Relaxed point defects in InLiSeS15Mg14 (Cm)

Each is one defect in a periodic cell, named by the atoms that it adds and removes. Nearby atoms may have rearranged, and its site needn't be the most stable one. Unless it was free, the lattice is the bulk crystal's, which may come from another functional.

S in place of one Mg atom (In4Li4Mg55S61Se4, charge -3, atomic moments summing to 0.7 μB), loosely relaxed in r2SCAN:
128
Lattice="8.0376 -8.0418 0.0047 8.0376 8.0418 0.0047 0.0135 0 22.6665" pbc="T T T"
In 8.055 -0.052 0.015
In 12.019 4.028 0.007
In 11.951 -4.036 0.075
In 0.116 -0.041 0.102
Se 6.113 -4.054 1.39
S 9.955 -4.041 1.362
Se 10.207 -0.058 1.381
S 6.066 -0.042 1.418
S 14.027 -0.017 1.432
S 10.014 4.027 1.43
Se 6.076 3.952 1.467
Se 2.207 0.103 1.619
Mg 10.052 -2.191 2.858
Mg 6.015 -1.99 2.908
Mg 14.057 -1.972 2.901
Mg 14.13 1.917 2.946
Mg 10.109 2.028 2.853
Mg 5.816 1.879 3.049
Mg 10.072 5.998 2.956
S 3.457 1.273 3.433
S 8.144 1.932 4.219
S 8.049 -2.062 4.288
S 12.042 -1.951 4.336
S 12.068 1.991 4.305
S 8.003 5.956 4.331
S 7.978 -6.051 4.36
S 4.048 -2.132 4.358
S 5.134 2.318 5.446
Mg 4.023 0.085 5.527
Mg 8.047 -8.029 5.658
Mg 7.996 -4.089 5.672
Mg 8.038 -0.041 5.669
Mg 12.052 0.04 5.733
Mg 7.771 3.892 5.684
Mg 12.026 3.955 5.753
Mg 12.141 -3.717 6.007
S 2.027 -0.005 7.094
S 9.957 3.995 7.098
S 6.001 -4.056 7.173
S 9.99 -3.945 7.186
S 6.086 -0.217 7.155
S 10.042 0.007 7.154
S 14.062 0.07 7.169
S 6.141 4.389 7.489
Mg 5.893 2.033 8.134
Mg 10.029 -6.031 8.453
Mg 9.976 2.03 8.515
Mg 10.02 6.026 8.457
Mg 6.029 -2.094 8.581
Mg 9.996 -1.962 8.575
Mg 14.045 2.033 8.56
Mg 14.108 -1.722 8.78
S 4.013 2.019 9.853
S 7.926 2.013 9.863
S 8.037 -6.012 9.969
S 3.978 -2.026 9.953
S 8.02 -2.011 10.034
S 11.997 -1.929 10.041
S 12.004 2.032 9.969
S 8.129 6.131 10.073
Mg 4.005 0.031 11.267
Mg 7.981 0.063 11.307
Mg 4.016 4.007 11.273
Mg 7.997 4.006 11.265
Mg 8.075 -7.964 11.422
Mg 8.037 -4.024 11.375
Mg 11.996 0.066 11.406
Mg 12.012 4.035 11.357
S 5.984 0.019 12.748
S 6.007 4.025 12.734
S 6.001 -4.017 12.768
S 10.061 -4.023 12.766
S 2.052 0.041 12.795
S 9.976 0.035 12.784
S 14.047 0.032 12.782
S 9.993 4.016 12.758
Mg 6.005 -1.991 14.149
Mg 14.047 -2.01 14.145
Mg 6.005 2.024 14.148
Mg 10.028 6.037 14.147
Mg 10.056 -6.005 14.195
Mg 10.024 -2 14.15
Mg 10.007 2.032 14.183
Mg 14.045 2.03 14.191
S 8.027 -6.029 15.573
S 3.998 -2.016 15.558
S 8.015 -2.007 15.561
S 12.037 -2.016 15.556
S 4.019 2.021 15.583
S 8.002 2.009 15.576
S 12.028 2.019 15.573
S 8.017 6.04 15.554
Mg 8.028 -4.016 16.99
Mg 12.045 -4.016 17.008
Mg 4.005 -0.003 16.982
Mg 8.014 -0.004 17.001
Mg 12.045 -0.005 16.976
Mg 16.062 -0.002 17.006
Mg 8.024 4.027 16.979
Mg 12.036 4.025 17.001
S 6.017 -4.024 18.362
S 10.027 -4.037 18.377
S 2.007 -0.013 18.366
S 5.999 -0.005 18.379
S 10.044 -0.009 18.362
S 14.038 -0.008 18.368
S 6.028 4.001 18.359
S 10.022 4.013 18.373
Mg 10.032 -6.054 19.845
Mg 6.006 -2.021 19.811
Mg 10.06 -2.021 19.813
Mg 6.015 2.011 19.834
Mg 10.029 1.997 19.81
Mg 14.065 2.004 19.817
Mg 6.03 6.005 19.803
Mg 10.012 6.025 19.831
S 8.03 -2.028 21.136
S 8.008 5.948 21.148
S 8.012 -6.055 21.164
S 4.001 -1.998 21.18
S 12.068 -2.035 21.158
S 4.014 1.993 21.186
S 8.037 1.982 21.189
S 12.041 2.011 21.17
Li 8.158 -4.042 22.545
Li 12.213 -0.03 22.542
Li 8.093 3.999 22.607
Li 4.114 0.002 22.662

S in place of one In atom (In3Li4Mg56S61Se4, charge +3), loosely relaxed in r2SCAN:
128
Lattice="8.0376 -8.0418 0.0047 8.0376 8.0418 0.0047 0.0135 0 22.6665" pbc="T T T"
Li 8.158 -4.135 0.026
Li 8.159 4.129 0.023
S 6.346 0.003 1.156
Se 9.899 0.004 1.25
Se 6.129 -4.029 1.407
S 10.035 -4.036 1.446
Se 2.134 -0.001 1.429
S 14.04 0 1.45
Se 6.132 4.031 1.408
S 10.037 4.038 1.446
Mg 10.053 -5.995 2.95
Mg 14.089 -1.936 2.944
Mg 14.091 1.938 2.943
Mg 10.01 -2.187 2.989
Mg 6.083 -2.132 3.034
Mg 6.082 2.132 3.035
Mg 10.011 2.191 2.992
Mg 10.051 5.996 2.952
S 8.049 -6.013 4.319
S 4.052 -1.98 4.289
S 12.037 -1.969 4.265
S 4.051 1.98 4.29
S 12.039 1.971 4.265
S 8.047 6.015 4.32
S 8.057 -1.999 4.362
S 8.056 2 4.362
Mg 4.033 -4.031 5.735
Mg 4.033 4.032 5.734
Mg 8.039 -4.044 5.805
Mg 0.018 0.001 5.75
Mg 4.03 0 5.787
Mg 8.057 0 5.835
Mg 12.046 0.001 5.777
Mg 8.039 4.045 5.805
S 6.016 -4.026 7.132
S 10.073 -4.02 7.123
S 2.016 0.002 7.13
S 14.071 0.001 7.116
S 6.016 4.028 7.132
S 10.072 4.021 7.124
S 6.032 0.001 7.155
S 10.066 0.001 7.169
Mg 2.019 -2.009 8.564
Mg 6.025 -2.017 8.58
Mg 10.061 -2.021 8.585
Mg 14.067 -1.998 8.57
Mg 2.019 2.011 8.564
Mg 6.025 2.019 8.58
Mg 10.061 2.022 8.585
Mg 14.066 2 8.57
S 8.041 -6.034 9.948
S 8.041 6.037 9.948
S 4.018 -2.008 9.961
S 8.041 -2.014 9.956
S 12.067 -2.008 9.967
S 4.018 2.011 9.961
S 8.041 2.016 9.956
S 12.067 2.01 9.968
Mg 8.039 -4.027 11.363
Mg 12.059 -4.02 11.372
Mg 4.012 0.001 11.372
Mg 8.04 0.001 11.369
Mg 12.066 0.001 11.378
Mg 16.077 0.001 11.375
Mg 8.039 4.03 11.363
Mg 12.059 4.022 11.371
S 6.031 -4.026 12.773
S 10.047 -4.026 12.776
S 2.007 0.001 12.789
S 6.024 0.001 12.779
S 10.053 0.001 12.782
S 14.071 0.002 12.797
S 6.031 4.028 12.773
S 10.047 4.028 12.775
Mg 6.035 -6.025 14.172
Mg 10.04 -6.026 14.174
Mg 6.019 -2.018 14.153
Mg 10.054 -2.017 14.156
Mg 6.02 2.02 14.153
Mg 10.054 2.02 14.155
Mg 6.035 6.028 14.171
Mg 10.04 6.028 14.174
S 8.037 -6.028 15.617
S 4.017 -2.03 15.607
S 8.036 -2.017 15.578
S 12.056 -2.028 15.611
S 4.017 2.032 15.607
S 8.036 2.018 15.578
S 12.055 2.03 15.612
S 8.036 6.03 15.617
Mg 3.995 0 16.925
Mg 8.034 0.001 16.904
Mg 12.083 0.001 16.933
Mg 8.039 -4.008 16.959
Mg 12.052 -4.019 17.005
Mg 16.067 0.001 16.991
Mg 8.039 4.01 16.959
Mg 12.052 4.02 17.005
S 2.026 -0.001 18.402
S 6.035 0 18.38
S 10.036 0.002 18.372
S 14.041 0.001 18.428
S 6.062 -4.004 18.456
S 10.009 -3.995 18.47
S 6.061 4.004 18.456
S 10.009 3.994 18.47
Mg 5.845 -1.976 19.708
Mg 10.228 -1.959 19.715
Mg 5.847 1.976 19.708
Mg 10.225 1.96 19.719
Mg 10.014 -6.052 19.791
Mg 6.049 -6.04 19.803
Mg 6.05 6.041 19.801
Mg 10.015 6.051 19.791
S 8.038 -6.009 21.226
S 3.986 -1.999 21.224
S 12.075 -1.991 21.244
S 3.987 1.998 21.221
S 12.074 1.991 21.245
S 8.038 6.008 21.227
S 8.038 -1.667 21.475
S 8.038 1.668 21.478
Li 4.045 0 22.485
Li 12.263 0 22.527
S 8.03 -0.002 22.648
In 12.044 -4.024 22.656
In 16.075 0.001 22.664
In 12.045 4.022 22.654

S in place of one In atom (In3Li4Mg56S61Se4, charge +1), loosely relaxed in r2SCAN:
128
Lattice="8.0376 -8.0418 0.0047 8.0376 8.0418 0.0047 0.0135 0 22.6665" pbc="T T T"
In 16.049 0.001 0.017
Se 10.042 -0.004 1.236
Se 6.123 -4.013 1.445
S 10.035 -4.031 1.436
Se 2.086 -0.003 1.446
S 14.013 -0.005 1.449
Se 6.124 4.002 1.444
S 10.033 4.025 1.435
S 5.905 -0.012 1.509
Mg 10.04 -5.982 2.943
Mg 9.992 -2.097 2.906
Mg 14.063 -1.961 2.929
Mg 5.997 1.933 2.949
Mg 14.063 1.95 2.929
Mg 9.992 2.089 2.904
Mg 10.041 5.975 2.943
Mg 5.996 -1.95 2.954
S 8.024 -6.021 4.327
S 8.028 -2.013 4.324
S 12.014 -1.978 4.276
S 3.995 2.01 4.348
S 8.028 2.003 4.323
S 12.014 1.97 4.276
S 8.025 6.015 4.328
S 3.994 -2.017 4.351
Mg 12.049 -3.997 5.731
Mg 0.006 -0.003 5.733
Mg 12.031 -0.004 5.748
Mg 12.048 3.989 5.731
Mg 8.022 -4.02 5.755
Mg 3.999 -0.003 5.762
Mg 8.044 -0.004 5.753
Mg 8.021 4.013 5.753
S 6.01 -4.032 7.139
S 10.043 -4.012 7.137
S 6.027 -0.002 7.138
S 14.055 -0.002 7.125
S 6.01 4.028 7.139
S 10.041 4.008 7.136
S 1.994 -0.002 7.153
S 10.041 -0.002 7.158
Mg 10.044 -6.024 8.556
Mg 6.023 -2.014 8.552
Mg 10.046 -2.013 8.568
Mg 14.065 -2.004 8.558
Mg 6.023 2.011 8.552
Mg 10.045 2.01 8.569
Mg 14.065 2.001 8.559
Mg 10.044 6.021 8.556
S 8.035 -6.032 9.961
S 4.015 -2.01 9.957
S 8.032 -2.009 9.964
S 12.058 -2.007 9.967
S 4.015 2.012 9.957
S 8.032 2.011 9.964
S 12.058 2.009 9.967
S 8.035 6.033 9.961
Mg 4.024 -4.019 11.363
Mg 8.041 -4.021 11.368
Mg 12.062 -4.02 11.369
Mg 0.006 0.001 11.368
Mg 4.018 0.002 11.364
Mg 8.041 0.001 11.375
Mg 12.066 0.001 11.377
Mg 8.041 4.023 11.369
S 6.032 -4.019 12.778
S 10.052 -4.021 12.78
S 2.015 0.004 12.786
S 6.026 0.003 12.783
S 10.057 0.003 12.789
S 14.073 0.004 12.796
S 6.032 4.025 12.778
S 10.053 4.028 12.78
Mg 6.044 -6.021 14.182
Mg 10.057 -6.025 14.187
Mg 2.02 -2.009 14.182
Mg 6.032 -2.011 14.174
Mg 10.067 -2.014 14.179
Mg 6.031 2.018 14.175
Mg 10.067 2.021 14.18
Mg 6.043 6.029 14.182
S 8.049 -6.024 15.61
S 4.03 -2.016 15.607
S 8.049 -2.008 15.585
S 12.075 -2.028 15.612
S 4.028 2.025 15.608
S 8.048 2.016 15.585
S 12.076 2.037 15.612
S 8.049 6.035 15.608
Mg 4.044 -4.007 17.026
Mg 8.06 -4.006 16.985
Mg 0.014 0.005 16.999
Mg 4.027 0.004 16.976
Mg 8.049 0.004 16.961
Mg 12.103 0.004 16.96
Mg 4.038 4.017 17.028
Mg 8.06 4.016 16.983
S 6.082 -3.979 18.449
S 2.035 0.006 18.406
S 6.047 0.004 18.401
S 10.079 0.002 18.362
S 14.072 0.004 18.426
S 6.079 3.989 18.443
S 10.044 4.016 18.443
S 10.04 -4.004 18.451
Mg 6.068 -6.017 19.806
Mg 2.016 -1.99 19.814
Mg 5.985 -1.965 19.812
Mg 10.176 -1.964 19.763
Mg 2.019 1.999 19.818
Mg 5.995 1.977 19.811
Mg 10.174 1.977 19.755
Mg 6.067 6.024 19.804
S 8.052 -6.006 21.229
S 4.02 -1.984 21.224
S 12.101 -2.013 21.22
S 4.027 1.983 21.221
S 12.098 2.014 21.217
S 8.051 6.009 21.229
S 8.126 -1.789 21.279
S 8.132 1.818 21.258
S 8.068 0.005 22.522
Li 12.235 0.004 22.518
Li 4.113 0 22.619
Li 8.152 4.032 22.642
In 4.032 -4.005 22.665
Li 8.15 -4.038 22.652
In 4.029 4.001 22.662

S in place of one In atom (In3Li4Mg56S61Se4, charge +2, atomic moments summing to 0.6 μB), loosely relaxed in r2SCAN:
128
Lattice="8.0376 -8.0418 0.0047 8.0376 8.0418 0.0047 0.0135 0 22.6665" pbc="T T T"
In 8.038 -8.039 0.005
Li 8.141 -4.092 0.014
Li 8.141 4.094 0.015
Se 9.944 0.001 1.149
Se 6.128 -3.986 1.449
S 10.042 -4.037 1.426
S 14.042 0.001 1.447
Se 6.127 3.989 1.448
S 10.042 4.039 1.426
Se 2.106 0.001 1.481
S 5.614 0.002 1.656
Mg 9.961 -2.135 2.919
Mg 14.063 -1.956 2.932
Mg 14.064 1.958 2.931
Mg 9.962 2.137 2.919
Mg 10.026 -5.965 2.97
Mg 5.947 -2.002 3.042
Mg 5.948 2.006 3.042
Mg 10.027 5.967 2.971
S 11.992 -1.961 4.243
S 11.993 1.964 4.243
S 8.01 -6.01 4.332
S 8.012 -1.998 4.326
S 8.012 2.001 4.326
S 8.01 6.013 4.331
S 3.952 -2.024 4.397
S 3.952 2.028 4.396
Mg 12.017 0.002 5.747
Mg 8.009 -4.016 5.775
Mg 12.028 -3.96 5.757
Mg 3.974 0.002 5.808
Mg 8.036 0.002 5.782
Mg 16.069 0.002 5.753
Mg 8.008 4.02 5.775
Mg 12.027 3.963 5.757
S 5.995 -4.036 7.137
S 10.025 -3.995 7.144
S 6.017 0.002 7.142
S 14.038 0.001 7.114
S 5.995 4.038 7.138
S 10.025 3.998 7.144
S 1.967 0.001 7.168
S 10.038 0.002 7.156
Mg 10.035 -6.015 8.567
Mg 6.016 -2.016 8.56
Mg 10.04 -2.002 8.585
Mg 14.06 -1.994 8.566
Mg 6.016 2.019 8.56
Mg 10.04 2.005 8.585
Mg 14.06 1.996 8.565
Mg 10.036 6.018 8.566
S 8.028 -6.032 9.962
S 4.01 -2.011 9.954
S 8.025 -2.008 9.964
S 12.056 -2.004 9.968
S 4.01 2.013 9.954
S 8.025 2.009 9.964
S 12.056 2.005 9.968
S 8.028 6.034 9.962
Mg 4.028 -4.02 11.361
Mg 8.043 -4.021 11.366
Mg 0.01 0.001 11.37
Mg 4.019 0.001 11.36
Mg 8.039 0.001 11.377
Mg 12.071 0.001 11.38
Mg 4.027 4.022 11.361
Mg 8.043 4.023 11.366
S 6.036 -4.021 12.774
S 10.057 -4.025 12.775
S 2.02 0 12.787
S 6.025 0 12.781
S 10.06 0 12.786
S 14.079 0 12.798
S 6.035 4.022 12.774
S 10.057 4.026 12.775
Mg 6.058 -6.022 14.171
Mg 2.029 -2.014 14.173
Mg 6.04 -2.015 14.163
Mg 10.079 -2.019 14.165
Mg 2.029 2.015 14.173
Mg 6.039 2.016 14.163
Mg 10.079 2.019 14.165
Mg 6.057 6.022 14.171
S 8.061 -6.029 15.609
S 4.04 -2.024 15.607
S 8.06 -2.014 15.576
S 12.088 -2.037 15.607
S 4.04 2.023 15.607
S 8.06 2.014 15.576
S 12.088 2.037 15.607
S 8.06 6.029 15.608
Mg 8.071 0 16.927
Mg 12.134 0 16.927
Mg 4.057 -4.013 17.013
Mg 8.077 -4.009 16.964
Mg 0.029 0 16.983
Mg 4.035 -0.001 16.952
Mg 4.056 4.013 17.013
Mg 8.077 4.009 16.965
S 10.105 0 18.338
S 2.052 0 18.401
S 6.068 0 18.385
S 14.087 0 18.424
S 6.104 -3.991 18.451
S 10.052 -4.001 18.452
S 6.104 3.991 18.45
S 10.053 4.001 18.452
Mg 10.26 -1.958 19.715
Mg 10.261 1.958 19.715
Mg 6.094 -6.03 19.799
Mg 2.028 -1.994 19.794
Mg 5.96 -1.97 19.762
Mg 2.027 1.994 19.794
Mg 5.958 1.969 19.761
Mg 6.094 6.029 19.8
S 8.077 -6.009 21.23
S 4.035 -1.989 21.213
S 12.128 -2.007 21.23
S 4.034 1.989 21.213
S 12.129 2.009 21.231
S 8.077 6.011 21.232
S 8.182 -1.726 21.287
S 8.182 1.724 21.287
S 8.132 0 22.437
Li 4.056 0 22.535
Li 12.271 0 22.513
In 4.043 -4.001 22.659
In 4.041 4.002 22.657

Se in place of one Li atom (In4Li3Mg56S60Se5, charge -1), loosely relaxed in r2SCAN:
128
Lattice="8.0376 -8.0418 0.0047 8.0376 8.0418 0.0047 0.0135 0 22.6665" pbc="T T T"
In 0.033 -0.023 0.03
In 7.931 -0.021 0.028
In 12.027 4.036 0.013
In 12.024 -3.65 0.255
Se 6.122 -4.018 1.46
Se 2.126 -0.01 1.479
S 6.015 -0.006 1.544
Se 10.105 0.005 1.465
S 14.058 0.008 1.495
S 10.019 4.023 1.483
S 9.981 -3.958 1.582
Se 6.154 4.078 1.554
Mg 10.048 -6.009 2.942
Mg 6.03 -1.944 2.95
Mg 14.075 1.964 2.944
Mg 10.042 2.068 2.938
Mg 10.046 5.998 2.941
Mg 10.007 -1.999 3.017
Mg 14.101 -1.895 3.014
Mg 6.03 1.934 2.952
S 8.036 -6.014 4.373
S 4.017 -2.011 4.372
S 8.013 -2.007 4.416
S 12.057 -1.977 4.385
S 4.018 2.005 4.371
S 8.047 2.032 4.375
S 12.058 2.002 4.357
S 8.063 6.038 4.408
Mg 4.03 -4.025 5.747
Mg 4.031 4.024 5.744
Mg 8.028 -4.023 5.78
Mg 0.024 0.02 5.764
Mg 4.011 -0.004 5.759
Mg 8.04 0.023 5.768
Mg 12.049 0.02 5.784
Mg 8.036 4.024 5.778
S 6.021 -4.03 7.184
S 10.056 -4.026 7.167
S 2.016 0.001 7.185
S 6.026 0.002 7.17
S 10.043 0.002 7.187
S 14.075 0.002 7.173
S 6.025 4.018 7.176
S 10.058 4.015 7.174
Mg 6.033 -2.01 8.566
Mg 10.049 -2.02 8.568
Mg 2.018 2.012 8.572
Mg 6.03 2.005 8.57
Mg 10.049 2.012 8.579
Mg 14.072 2.002 8.582
Mg 6.035 6.031 8.565
Mg 10.052 6.024 8.573
S 8.044 -6.045 9.978
S 4.024 -2.017 9.969
S 8.042 -2.022 9.974
S 12.061 -2.025 9.969
S 4.025 1.994 9.973
S 8.038 1.996 9.978
S 12.06 1.998 9.977
S 8.041 6.019 9.974
Mg 8.047 -4.034 11.381
Mg 4.025 -0.014 11.383
Mg 8.046 -0.015 11.387
Mg 12.064 -0.017 11.372
Mg 4.028 4.003 11.369
Mg 8.041 4.007 11.381
Mg 12.065 4.013 11.373
Mg 8.046 8.026 11.386
S 10.061 -4.052 12.769
S 6.032 -4.044 12.765
S 2.017 -0.025 12.778
S 6.033 -0.024 12.779
S 10.064 -0.027 12.773
S 14.064 -0.028 12.776
S 6.029 3.991 12.769
S 10.058 3.999 12.765
Mg 6.039 -2.04 14.187
Mg 10.079 -2.045 14.179
Mg 2.017 1.985 14.192
Mg 6.038 1.985 14.194
Mg 10.075 1.99 14.177
Mg 14.056 1.989 14.181
Mg 6.017 5.997 14.18
Mg 10.052 6.001 14.19
S 8.067 -2.055 15.543
S 8.026 5.989 15.55
S 8.023 -6.067 15.553
S 4.026 -2.076 15.567
S 12.065 -2.049 15.6
S 4.026 1.988 15.578
S 8.069 1.975 15.551
S 12.065 1.976 15.596
Mg 8.106 -0.045 16.95
Mg 8.047 -4.057 16.972
Mg 4.031 -0.05 16.962
Mg 12.069 -0.035 17.015
Mg 16.021 -0.042 16.965
Mg 4.019 3.981 17.038
Mg 8.047 3.982 16.971
Mg 12.058 3.981 17.035
S 1.971 -0.067 18.266
S 6.087 -0.069 18.27
S 6.058 -4.068 18.38
S 10.01 -4.077 18.386
S 10.071 -0.042 18.407
S 14.056 -0.045 18.425
S 6.073 3.962 18.37
S 10.024 3.968 18.395
Mg 10.057 -2.065 19.836
Mg 6.05 -2.023 19.771
Mg 2.07 1.847 19.83
Mg 5.985 1.862 19.817
Mg 10.028 1.967 19.836
Mg 14.09 1.987 19.834
Mg 6.014 5.954 19.837
Mg 10.019 6.026 19.772
S 4.017 2.915 20.977
S 4.011 -2.137 21.089
S 8.07 -6.06 21.219
S 8.031 -2.035 21.222
Se 4.058 0.621 21.236
S 8.005 1.984 21.22
S 12.058 2.03 21.212
S 8.036 6.002 21.223
S 12.055 -1.785 21.259
Li 8.168 -4.043 22.593
Li 8.13 4 22.594
Li 12.164 0.135 22.658

Se in place of one Mg atom (In4Li4Mg55S60Se5, charge +2), loosely relaxed in r2SCAN:
128
Lattice="8.0376 -8.0418 0.0047 8.0376 8.0418 0.0047 0.0135 0 22.6665" pbc="T T T"
S 10.075 -4.074 1.448
Se 6.121 -4.014 1.432
S 6.025 -0.019 1.446
Se 10.128 -0.029 1.439
Se 2.083 0.072 1.44
Se 6.123 4.025 1.44
S 14.04 -0.006 1.457
S 10.042 4.057 1.461
Se 10.062 -5.958 2.914
Mg 6.045 -1.96 2.928
Mg 14.071 -1.955 2.937
Mg 6.139 1.931 2.859
Mg 13.977 1.966 2.873
Mg 10.053 2.066 2.917
Mg 10.049 -2.016 3.002
Mg 10.068 5.917 3.017
S 4.043 -2.004 4.336
S 8.04 -2.028 4.343
S 12.071 -2.002 4.337
S 4.089 1.976 4.328
S 8.054 2.019 4.334
S 12.05 1.996 4.336
S 8.039 6.019 4.33
S 7.97 -6.043 4.35
Mg 8.038 -3.964 5.823
Mg 12.071 -3.954 5.804
Mg 4.015 -0.086 5.832
Mg 8.062 0.006 5.76
Mg 12.047 0.007 5.78
Mg 8.041 4.01 5.776
Mg 12.071 4.005 5.764
Mg 8.051 7.959 5.816
S 10.061 -4.034 7.147
S 6.044 0.008 7.137
S 14.069 0.004 7.144
S 6.031 4.011 7.147
S 10.058 4.025 7.138
S 6.029 -4.031 7.154
S 2.01 0.003 7.166
S 10.049 -0.005 7.157
Mg 6.036 -2.008 8.584
Mg 10.053 -2.008 8.59
Mg 14.069 -2.01 8.588
Mg 2.016 2.013 8.605
Mg 6.035 2.007 8.592
Mg 10.053 2.015 8.578
Mg 14.07 2.005 8.598
Mg 10.052 6.014 8.596
S 8.04 -6.031 9.97
S 4.027 -2.009 9.96
S 8.042 -2.012 9.961
S 12.062 -2.013 9.964
S 4.027 2.01 9.969
S 8.045 2.011 9.961
S 12.058 2.01 9.965
S 8.038 6.031 9.962
Mg 8.039 -4.018 11.389
Mg 12.062 -4.019 11.393
Mg 4.023 -0.002 11.388
Mg 8.044 0.001 11.383
Mg 12.058 0.001 11.385
Mg 16.076 -0.002 11.394
Mg 8.041 4.019 11.384
Mg 12.059 4.02 11.386
S 6.029 -4.02 12.776
S 10.049 -4.02 12.781
S 2.011 0.002 12.776
S 6.034 0.001 12.776
S 10.051 0 12.779
S 14.065 0.001 12.782
S 6.033 4.022 12.778
S 10.048 4.022 12.778
Mg 10.048 -6.03 14.186
Mg 6.03 -2.01 14.178
Mg 10.051 -2.008 14.183
Mg 14.068 -2.01 14.184
Mg 6.034 2.011 14.18
Mg 10.049 2.01 14.182
Mg 14.063 2.013 14.185
Mg 10.046 6.032 14.181
S 8.034 -6.031 15.593
S 4.018 -2.016 15.582
S 8.039 -2.003 15.587
S 12.06 -2.009 15.595
S 4.024 2.014 15.59
S 8.04 2.007 15.597
S 12.056 2.017 15.598
S 8.036 6.034 15.592
Mg 8.03 -4.012 16.966
Mg 12.059 -4.017 16.983
Mg 4.027 -0.005 16.96
Mg 8.04 -0.003 16.988
Mg 12.057 0.003 16.976
Mg 16.067 0 16.984
Mg 8.046 4.022 16.973
Mg 12.045 4.027 16.989
S 6.027 -4 18.398
S 10.035 -4.014 18.398
S 2.017 -0.007 18.382
S 6.019 -0.013 18.407
S 10.058 0.006 18.407
S 14.056 0.009 18.422
S 6.041 4.023 18.404
S 10.034 4.024 18.424
Mg 10.046 -6.038 19.734
Mg 2.017 -1.997 19.774
Mg 6.015 -2.012 19.801
Mg 10.032 -2.004 19.77
Mg 14.069 -2.012 19.772
Mg 6.056 2.003 19.756
Mg 10.043 2.006 19.796
Mg 14.032 2.041 19.766
S 8.037 -5.982 21.175
S 3.995 -1.967 21.243
S 8.04 -2.037 21.216
S 12.049 -1.987 21.212
S 4.016 1.965 21.172
S 8.031 2.032 21.222
S 12.053 1.996 21.226
S 8.045 6.025 21.232
Li 8.075 -4.027 22.549
Li 4.243 0.028 22.549
In 15.915 0.045 22.532
In 4.163 3.997 22.507
In 8.037 -0.005 22.612
Li 12.145 0.006 22.596
Li 8.169 4.016 22.599
In 12.049 4.024 22.627

Se in place of one Mg atom (In4Li4Mg55S60Se5, charge -2), loosely relaxed in r2SCAN:
128
Lattice="8.0376 -8.0418 0.0047 8.0376 8.0418 0.0047 0.0135 0 22.6665" pbc="T T T"
In 8.075 7.995 0.008
S 9.976 -3.998 1.329
Se 6.145 4.099 1.302
Se 6.127 -3.994 1.423
S 6.06 -0.029 1.354
Se 10.162 -0.035 1.425
S 14.032 -0.011 1.417
S 10.039 4.041 1.438
Se 2.042 0.113 1.463
Mg 6.371 1.988 2.666
Mg 6.129 -6.106 2.888
Mg 10.048 -2.192 2.881
Mg 1.992 -1.957 2.867
Mg 14.055 -1.958 2.92
Mg 6.021 -1.92 2.938
Mg 10.208 2.068 2.878
S 3.998 -1.974 4.325
S 8.036 -2.022 4.335
S 12.044 -2.039 4.331
Se 2.585 2.019 4.33
S 8.252 2.019 4.294
S 12.148 1.994 4.335
S 8.024 6.015 4.336
S 7.909 -6.031 4.493
S 4.972 1.989 4.553
Mg 4.027 -4.003 5.702
Mg 7.994 0.013 5.706
Mg 12.047 -0.031 5.724
Mg 3.901 0.097 5.697
Mg 3.916 3.915 5.685
Mg 7.971 4 5.718
Mg 8.045 -4.02 5.783
Mg 0.034 -0.012 5.761
S 10.024 0.005 7.148
S 10.03 4.005 7.133
S 5.992 -4.008 7.188
S 6.005 -0.044 7.19
S 14.042 -0.031 7.178
S 5.994 4.044 7.201
S 10.016 -3.963 7.278
S 1.979 -0.069 7.285
Mg 6.003 1.997 8.519
Mg 10.029 2.009 8.528
Mg 14.044 1.997 8.526
Mg 10.017 -6.033 8.556
Mg 6.006 -2.016 8.578
Mg 10.023 -1.96 8.598
Mg 14.041 -2.015 8.579
Mg 10.026 5.96 8.597
S 7.997 -6.038 9.982
S 4 -2.043 10.012
S 8.009 -2 10.015
S 12.036 -1.993 10.015
S 4.003 2.003 9.977
S 8.021 2.004 9.964
S 12.032 2.003 9.969
S 8.009 6.005 10.01
Mg 8.018 -4.029 11.363
Mg 12.036 -4.028 11.36
Mg 3.996 -0.007 11.355
Mg 8.012 0.013 11.375
Mg 12.041 0.013 11.382
Mg 16.055 -0.008 11.365
Mg 8.01 3.995 11.374
Mg 12.043 3.992 11.384
S 6.015 -4.034 12.79
S 10.026 -4.031 12.781
S 1.989 -0.005 12.775
S 6.002 0 12.785
S 10.026 0 12.791
S 14.051 -0.003 12.795
S 6.003 4.009 12.786
S 10.024 4.004 12.789
Mg 10.03 -6.039 14.178
Mg 6.012 -2.015 14.175
Mg 10.027 -2.02 14.177
Mg 14.05 -2.02 14.184
Mg 6.006 2.004 14.184
Mg 10.027 2.003 14.191
Mg 14.059 2.003 14.192
Mg 10.03 6.025 14.174
S 8.027 -6.04 15.586
S 4.002 -2.018 15.574
S 8.019 -2.012 15.583
S 12.037 -2.029 15.58
S 3.998 2.008 15.577
S 8.016 2 15.584
S 12.042 2.01 15.579
S 8.024 6.031 15.58
Mg 8.027 -4.027 16.992
Mg 12.044 -4.035 17.009
Mg 4.012 -0.002 16.982
Mg 8.018 -0.005 17.006
Mg 12.048 -0.009 16.974
Mg 16.067 -0.004 17.013
Mg 8.033 4.016 16.986
Mg 12.044 4.017 16.998
S 6.018 -4.027 18.374
S 10.027 -4.039 18.381
S 2.017 0.001 18.367
S 6.004 0.002 18.387
S 10.049 0.001 18.362
S 14.039 -0.004 18.371
S 6.033 4.005 18.369
S 10.033 4.016 18.382
Mg 10.035 -6.047 19.834
Mg 2.011 -2.001 19.795
Mg 6.007 -2.017 19.798
Mg 10.063 -2.014 19.78
Mg 14.063 -2.024 19.794
Mg 6.023 2.016 19.828
Mg 10.052 2 19.8
Mg 14.051 2.003 19.81
S 8.039 -2.048 21.12
S 12.059 -1.982 21.139
S 8.036 6.002 21.129
S 8.006 -6.06 21.159
S 4.01 -1.986 21.181
S 4.018 2.019 21.173
S 8.056 1.985 21.182
S 12.043 2.019 21.195
Li 8.158 -4.045 22.548
Li 8.191 4.034 22.53
In 8.091 -0.072 22.613
Li 4.03 0.03 22.633
Li 12.176 -0.014 22.57
In 4.019 -3.995 22.659
In 11.957 -3.992 22.667
